Relaxed structures from a DFT study of these cases:
- the reaction HfBr2* + F* + HBr(g) → HfBr3* + HF(g) at a top Hf atom (originally bonded to 6 F) on amorphous HfOF2
- the reaction HfBr3* + F* → Hf vacancy + HfFBr3(g) at a top Hf atom (originally bonded to 6 F) on amorphous HfOF2
- the reaction Hf* + 4 F* → Hf vacancy + HfF4(g) at a top Hf atom (originally bonded to 6 F) on amorphous HfOF2
- the reaction Hf* + 4 F* + 3 HBr(g) → Hf vacancy + HfFBr3(g) + 3 HF(g) at a top Hf atom (originally bonded to 6 F) on amorphous HfOF2
- the reaction HfBr2* + F* + SiBr4(g) → HfBr3* + SiFBr3(g) at a top Hf atom (originally bonded to 6 F) on amorphous HfOF2
- the reaction Hf* + 4 F* + 3 SiBr4(g) → Hf vacancy + HfFBr3(g) + 3 SiFBr3(g) at a top Hf atom (originally bonded to 6 F) on amorphous HfOF2
- a top Hf atom (originally bonded to 6 F) carrying 2 Br (the surface has 2 F fewer) on amorphous HfOF2
- a top Hf atom (originally bonded to 6 F) carrying 3 Br (the surface has 3 F fewer) on amorphous HfOF2

They can include metastable forms and reference structures, such as a clean host or a free molecule. Learned potentials proposed many of the starting structures, and made any amorphous part.

A slab (Br3F49Hf26O26), relaxed in r2SCAN+rVV10 with the first 36 atoms held:
104
Lattice="11.8 0 0 0 11.8 0 0 0 32.5" pbc="T T F"
F 8.302 3.018 6
F 3.425 2.494 6.614
F 1.346 1.052 7.099
F 0.21 4.776 7.08
F 6.943 0.965 7.198
F 10.165 1.207 7.404
F 5.303 10.45 7.397
O 11.278 10.572 7.471
O 2.032 9.123 7.688
Hf 8.49 2.426 7.787
F 11.496 7.227 7.981
Hf 2.991 1.745 8.289
F 5.58 5.36 8.307
F 3.144 11.524 8.331
F 10.253 3.521 8.374
Hf 11.736 0.439 8.486
Hf 0.27 9.194 8.462
Hf 3.799 9.376 8.499
O 4.122 7.472 8.623
O 7.626 3.801 8.783
Hf 11.379 5.32 8.775
F 4.939 1.356 8.904
F 7.758 10.149 8.856
Hf 6.371 11.631 8.862
F 3.465 3.66 9.016
F 1.748 5.72 8.99
F 9.46 5.774 9.131
O 8.056 1.02 9.328
O 1.35 1.747 9.431
Hf 3.831 5.732 9.371
F 10.28 8.85 9.618
Hf 7.201 5.455 9.745
O 7.505 7.398 9.68
O 0.691 10.729 9.743
O 5.174 10.18 9.813
O 10.751 1.074 10.111
F 0.088 4.138 10.303
F 2.735 9.27 10.29
Hf 8.422 8.894 10.481
F 11.501 6.67 10.566
O 5.391 5.482 10.719
F 6.323 0.156 10.902
F 9.155 10.902 10.999
Hf 8.92 1.125 11.132
F 3.429 11.647 11.103
Hf 0.333 2.27 11.211
F 3.133 6.351 11.172
F 7.221 2.504 11.409
F 9.811 2.899 11.366
F 8.011 5.126 11.564
Hf 1.58 10.551 11.618
O 2.154 2.986 11.662
F 4.79 8.199 11.689
O 7.04 9.565 11.777
Hf 5.079 10.389 11.865
F 4.7 2.583 12.071
O 0.469 9.016 12.12
O 9.221 8.165 12.184
O 0.805 0.509 12.252
Hf 4.883 6.278 12.549
Hf 11.174 7.357 12.475
F 7.787 0.724 12.893
F 10.198 0.752 12.885
O 3.191 10.064 12.903
F 5.298 0.337 13.095
O 11.699 2.942 13.099
F 6.112 4.397 13.124
O 10.093 5.609 13.099
O 6.736 6.856 13.124
Hf 6.359 2.175 13.233
Hf 3.047 3.082 13.307
O 0.759 6.089 13.317
O 3.542 5.002 13.395
Hf 7.501 8.692 13.567
F 8.086 3.207 13.736
Hf 8.111 5.364 13.79
O 5.64 9.545 13.801
Hf 11.767 1.061 14.172
O 4.05 7.281 14.153
F 2.031 1.589 14.328
Hf 11.388 4.57 14.279
F 8.644 10.297 14.25
F 11.043 8.165 14.416
F 4.743 2.555 14.48
F 8.628 7.243 14.619
Hf 3.783 9.233 14.572
F 1.733 4.059 14.673
Hf 2.345 6.23 14.714
O 0.613 11.061 14.771
O 1.931 8.269 15.049
F 9.615 4.588 15.25
F 10.092 0.465 15.415
F 7.092 5.184 15.392
F 11.501 2.624 15.486
Hf 0.376 9.379 15.645
Br 6.872 1.119 15.823
F 0.395 5.788 15.756
F 3.638 10.33 16.128
Hf 8.663 11.078 16.235
F 10.21 9.749 16.289
F 3.044 5.732 16.404
Br 7.033 9.073 16.519
F 0.828 9.491 17.472
Br 8.959 11.641 18.605

A slab (Br3F49Hf26O26), relaxed in r2SCAN+rVV10 with the first 36 atoms held:
104
Lattice="11.8 0 0 0 11.8 0 0 0 32.5" pbc="T T F"
F 8.302 3.018 6
F 3.425 2.494 6.614
F 1.346 1.052 7.099
F 0.21 4.776 7.08
F 6.943 0.965 7.198
F 10.165 1.207 7.404
F 5.303 10.45 7.397
O 11.278 10.572 7.471
O 2.032 9.123 7.688
Hf 8.49 2.426 7.787
F 11.496 7.227 7.981
Hf 2.991 1.745 8.289
F 5.58 5.36 8.307
F 3.144 11.524 8.331
F 10.253 3.521 8.374
Hf 11.736 0.439 8.486
Hf 0.27 9.194 8.462
Hf 3.799 9.376 8.499
O 4.122 7.472 8.623
O 7.626 3.801 8.783
Hf 11.379 5.32 8.775
F 4.939 1.356 8.904
F 7.758 10.149 8.856
Hf 6.371 11.631 8.862
F 3.465 3.66 9.016
F 1.748 5.72 8.99
F 9.46 5.774 9.131
O 8.056 1.02 9.328
O 1.35 1.747 9.431
Hf 3.831 5.732 9.371
F 10.28 8.85 9.618
Hf 7.201 5.455 9.745
O 7.505 7.398 9.68
O 0.691 10.729 9.743
O 5.174 10.18 9.813
O 10.751 1.074 10.111
F 0.115 4.132 10.29
F 2.743 9.28 10.298
Hf 8.431 8.902 10.446
F 11.464 6.675 10.626
O 5.388 5.467 10.715
F 6.28 0.166 10.895
F 9.154 10.904 10.966
Hf 8.914 1.138 11.117
Hf 0.329 2.266 11.227
F 3.12 6.31 11.183
F 3.428 11.625 11.156
F 9.79 2.922 11.318
F 7.217 2.492 11.444
F 8.013 5.112 11.563
F 4.789 8.16 11.64
Hf 1.578 10.564 11.625
O 2.148 2.945 11.725
O 7.032 9.569 11.715
Hf 5.066 10.343 11.867
F 4.696 2.503 12.13
O 0.477 9.033 12.13
O 9.217 8.214 12.196
O 0.787 0.501 12.278
Hf 4.868 6.248 12.546
Hf 11.184 7.398 12.544
F 7.794 0.659 12.838
F 10.18 0.752 12.816
O 3.197 10.01 12.958
F 5.323 0.249 13.139
O 11.623 2.982 13.085
F 6.111 4.357 13.141
O 6.732 6.817 13.084
O 10.046 5.688 13.173
Hf 6.377 2.11 13.275
O 0.734 6.08 13.332
Hf 3.058 3.024 13.363
O 3.56 4.955 13.42
Hf 7.503 8.66 13.463
F 8.087 3.19 13.772
Hf 8.076 5.345 13.816
O 5.636 9.433 13.758
O 4.028 7.294 14.113
Hf 11.646 1.099 14.19
Hf 11.353 4.583 14.298
F 1.949 1.57 14.355
F 4.766 2.463 14.537
F 11.121 8.285 14.493
F 8.232 10.309 14.458
Hf 3.796 9.222 14.64
F 1.712 4.03 14.665
Hf 2.347 6.18 14.713
F 8.513 7.314 14.687
O 0.258 11.136 14.876
O 1.943 8.173 15.018
F 6.972 1.17 15.088
F 9.706 0.722 15.272
F 9.574 4.593 15.274
F 7.044 5.21 15.412
F 11.445 2.661 15.507
Hf 0.563 9.43 15.744
F 0.409 5.747 15.778
F 2.591 10.375 15.834
Hf 8.128 11.619 16.128
F 3.084 5.71 16.396
Br 5.821 10.295 16.666
Br 9.752 9.796 17.062
F 0.846 9.216 17.601
Br 8.082 1.118 18.208

A slab (Br3F49Hf26O26), relaxed in r2SCAN+rVV10 with the first 36 atoms held:
104
Lattice="11.8 0 0 0 11.8 0 0 0 32.5" pbc="T T F"
F 8.302 3.018 6
F 3.425 2.494 6.614
F 1.346 1.052 7.099
F 0.21 4.776 7.08
F 6.943 0.965 7.198
F 10.165 1.207 7.404
F 5.303 10.45 7.397
O 11.278 10.572 7.471
O 2.032 9.123 7.688
Hf 8.49 2.426 7.787
F 11.496 7.227 7.981
Hf 2.991 1.745 8.289
F 5.58 5.36 8.307
F 3.144 11.524 8.331
F 10.253 3.521 8.374
Hf 11.736 0.439 8.486
Hf 0.27 9.194 8.462
Hf 3.799 9.376 8.499
O 4.122 7.472 8.623
O 7.626 3.801 8.783
Hf 11.379 5.32 8.775
F 4.939 1.356 8.904
F 7.758 10.149 8.856
Hf 6.371 11.631 8.862
F 3.465 3.66 9.016
F 1.748 5.72 8.99
F 9.46 5.774 9.131
O 8.056 1.02 9.328
O 1.35 1.747 9.431
Hf 3.831 5.732 9.371
F 10.28 8.85 9.618
Hf 7.201 5.455 9.745
O 7.505 7.398 9.68
O 0.691 10.729 9.743
O 5.174 10.18 9.813
O 10.751 1.074 10.111
F 0.115 4.132 10.291
F 2.743 9.28 10.298
Hf 8.431 8.902 10.448
F 11.464 6.676 10.627
O 5.388 5.467 10.714
F 6.28 0.165 10.894
F 9.154 10.903 10.965
Hf 8.915 1.138 11.117
Hf 0.329 2.265 11.228
F 3.121 6.309 11.184
F 3.429 11.624 11.158
F 9.789 2.922 11.318
F 7.215 2.492 11.444
F 8.012 5.113 11.563
F 4.792 8.16 11.641
Hf 1.577 10.564 11.625
O 2.148 2.945 11.727
O 7.032 9.57 11.717
Hf 5.066 10.34 11.867
F 4.696 2.501 12.13
O 0.476 9.034 12.131
O 9.218 8.215 12.198
O 0.788 0.502 12.278
Hf 4.87 6.245 12.547
Hf 11.183 7.398 12.546
F 7.795 0.658 12.836
F 10.182 0.75 12.812
O 3.197 10.006 12.956
F 5.325 0.245 13.141
O 11.621 2.981 13.086
F 6.109 4.36 13.14
O 6.732 6.819 13.087
O 10.046 5.689 13.175
Hf 6.377 2.108 13.275
O 0.734 6.08 13.332
Hf 3.058 3.022 13.365
O 3.561 4.952 13.422
Hf 7.505 8.662 13.467
F 8.085 3.192 13.769
Hf 8.075 5.346 13.818
O 5.637 9.431 13.764
O 4.022 7.294 14.107
Hf 11.645 1.099 14.191
Hf 11.352 4.582 14.299
F 1.948 1.571 14.357
F 4.766 2.459 14.538
F 11.12 8.284 14.495
F 8.235 10.313 14.458
Hf 3.794 9.221 14.637
F 1.709 4.03 14.665
Hf 2.346 6.18 14.712
F 8.513 7.314 14.691
O 0.268 11.134 14.871
O 1.942 8.173 15.023
F 6.979 1.175 15.087
F 9.717 0.72 15.267
F 9.573 4.59 15.275
F 7.043 5.209 15.413
F 11.447 2.661 15.508
Hf 0.562 9.432 15.745
F 0.407 5.747 15.778
F 2.605 10.377 15.835
Hf 8.132 11.624 16.131
F 3.084 5.706 16.395
Br 5.841 10.309 16.678
Br 9.753 9.798 17.064
F 0.856 9.238 17.603
Br 8.105 1.137 18.201

A slab (Br3F49Hf26O26), relaxed in r2SCAN+rVV10 with the first 36 atoms held:
104
Lattice="11.8 0 0 0 11.8 0 0 0 32.5" pbc="T T F"
F 8.302 3.018 6
F 3.425 2.494 6.614
F 1.346 1.052 7.099
F 0.21 4.776 7.08
F 6.943 0.965 7.198
F 10.165 1.207 7.404
F 5.303 10.45 7.397
O 11.278 10.572 7.471
O 2.032 9.123 7.688
Hf 8.49 2.426 7.787
F 11.496 7.227 7.981
Hf 2.991 1.745 8.289
F 5.58 5.36 8.307
F 3.144 11.524 8.331
F 10.253 3.521 8.374
Hf 11.736 0.439 8.486
Hf 0.27 9.194 8.462
Hf 3.799 9.376 8.499
O 4.122 7.472 8.623
O 7.626 3.801 8.783
Hf 11.379 5.32 8.775
F 4.939 1.356 8.904
F 7.758 10.149 8.856
Hf 6.371 11.631 8.862
F 3.465 3.66 9.016
F 1.748 5.72 8.99
F 9.46 5.774 9.131
O 8.056 1.02 9.328
O 1.35 1.747 9.431
Hf 3.831 5.732 9.371
F 10.28 8.85 9.618
Hf 7.201 5.455 9.745
O 7.505 7.398 9.68
O 0.691 10.729 9.743
O 5.174 10.18 9.813
O 10.751 1.074 10.111
F 0.124 4.127 10.288
F 2.747 9.282 10.292
Hf 8.431 8.897 10.493
F 11.505 6.679 10.59
O 5.408 5.456 10.739
F 6.289 0.165 10.888
F 9.159 10.901 10.958
Hf 8.916 1.141 11.103
F 3.424 11.645 11.13
Hf 0.337 2.259 11.232
F 3.134 6.312 11.184
F 9.778 2.934 11.302
F 7.212 2.532 11.481
F 8.049 5.054 11.545
F 4.798 8.155 11.633
Hf 1.604 10.592 11.619
O 2.165 2.919 11.746
O 7.054 9.554 11.772
Hf 5.093 10.337 11.872
O 0.516 9.026 12.099
F 4.737 2.591 12.172
O 9.241 8.14 12.21
O 0.771 0.502 12.277
Hf 11.229 7.429 12.501
Hf 4.883 6.287 12.568
F 7.781 0.666 12.793
F 10.159 0.801 12.804
O 3.219 10.036 12.935
O 10.093 5.595 13.008
F 5.314 0.275 13.112
O 11.626 2.993 13.081
O 6.786 6.805 13.085
Hf 6.39 2.09 13.309
O 0.73 6.069 13.337
Hf 3.06 3.022 13.388
F 6.168 4.426 13.373
O 3.57 4.962 13.417
Hf 8.228 5.353 13.596
Hf 7.531 8.694 13.596
O 5.64 9.429 13.746
F 8.109 3.218 13.807
F 8.64 10.433 13.976
O 4.065 7.306 14.147
Hf 11.588 1.082 14.205
Hf 11.374 4.572 14.288
F 1.901 1.585 14.37
F 11.11 8.233 14.448
F 4.771 2.444 14.569
F 1.705 4.035 14.668
Hf 2.361 6.198 14.712
F 8.523 7.067 14.703
Hf 3.777 9.277 14.656
O 0.167 11.1 14.784
F 7.036 1.092 15.032
O 1.944 8.166 14.991
F 9.483 4.694 15.199
F 9.657 0.639 15.285
F 11.355 2.701 15.493
F 7.477 9.251 15.624
Hf 0.538 9.425 15.722
F 2.416 10.443 15.692
F 0.396 5.731 15.781
Hf 8.076 11.267 15.885
F 3.106 5.678 16.38
Br 5.197 10.807 16.435
Br 9.977 9.79 17.068
F 1.009 9.149 17.541
Br 7.909 0.597 18.089

A slab (Br3F49Hf26O26), relaxed in r2SCAN+rVV10 with the first 36 atoms held:
104
Lattice="11.8 0 0 0 11.8 0 0 0 32.5" pbc="T T F"
F 8.302 3.018 6
F 3.425 2.494 6.614
F 1.346 1.052 7.099
F 0.21 4.776 7.08
F 6.943 0.965 7.198
F 10.165 1.207 7.404
F 5.303 10.45 7.397
O 11.278 10.572 7.471
O 2.032 9.123 7.688
Hf 8.49 2.426 7.787
F 11.496 7.227 7.981
Hf 2.991 1.745 8.289
F 5.58 5.36 8.307
F 3.144 11.524 8.331
F 10.253 3.521 8.374
Hf 11.736 0.439 8.486
Hf 0.27 9.194 8.462
Hf 3.799 9.376 8.499
O 4.122 7.472 8.623
O 7.626 3.801 8.783
Hf 11.379 5.32 8.775
F 4.939 1.356 8.904
F 7.758 10.149 8.856
Hf 6.371 11.631 8.862
F 3.465 3.66 9.016
F 1.748 5.72 8.99
F 9.46 5.774 9.131
O 8.056 1.02 9.328
O 1.35 1.747 9.431
Hf 3.831 5.732 9.371
F 10.28 8.85 9.618
Hf 7.201 5.455 9.745
O 7.505 7.398 9.68
O 0.691 10.729 9.743
O 5.174 10.18 9.813
O 10.751 1.074 10.111
F 0.087 4.171 10.301
F 2.802 9.282 10.323
F 11.416 6.571 10.548
Hf 8.431 8.894 10.456
O 5.39 5.487 10.725
F 6.313 0.142 10.888
F 9.169 10.882 11.01
Hf 8.951 1.11 11.123
Hf 0.369 2.316 11.156
F 3.148 6.361 11.188
F 3.423 11.577 11.194
F 7.266 2.484 11.422
F 9.852 2.869 11.453
O 2.202 3.101 11.588
F 8.011 5.111 11.563
F 4.878 8.192 11.739
O 0.52 8.747 11.844
O 7.041 9.53 11.801
Hf 5.038 10.327 11.835
Hf 1.534 10.456 11.752
F 4.7 2.488 12.044
O 0.905 0.608 12.055
O 9.211 8.119 12.172
Hf 11.207 7.244 12.459
Hf 4.857 6.243 12.566
F 7.807 0.645 12.841
F 10.213 0.68 12.993
O 3.293 9.927 12.967
F 5.318 0.228 13.06
O 0.034 2.866 13.089
F 6.131 4.319 13.103
O 10.079 5.489 13.134
Hf 6.352 2.095 13.215
O 6.722 6.774 13.157
Hf 3.041 3.042 13.255
O 0.746 5.973 13.326
O 3.573 4.956 13.433
Hf 7.576 8.536 13.48
O 0.659 10.677 13.697
F 8.052 3.089 13.822
Hf 8.107 5.236 13.822
Hf 0.146 0.906 14.004
O 3.961 7.33 14.075
O 5.85 9.582 14.11
F 2.157 1.432 14.27
Hf 11.371 4.425 14.311
F 11.07 8.27 14.29
F 4.749 2.501 14.451
F 1.766 3.943 14.698
Hf 2.319 6.151 14.715
F 8.617 7.137 14.65
Hf 3.635 9.194 14.767
F 6.684 1.005 15.026
O 1.848 8.145 15.055
Br 8.752 10.241 15.195
F 9.583 4.476 15.275
F 11.372 2.443 15.365
F 7.062 5.114 15.41
Hf 0.433 9.577 15.39
F 4.353 11.268 15.353
Hf 6.256 10.949 15.734
F 0.396 5.627 15.761
F 11.612 11.629 15.757
F 2.248 10.317 15.984
F 3.07 5.722 16.403
Br 5.201 8.736 16.946
F 11.264 9.206 16.983
Br 6.765 11.732 18.024
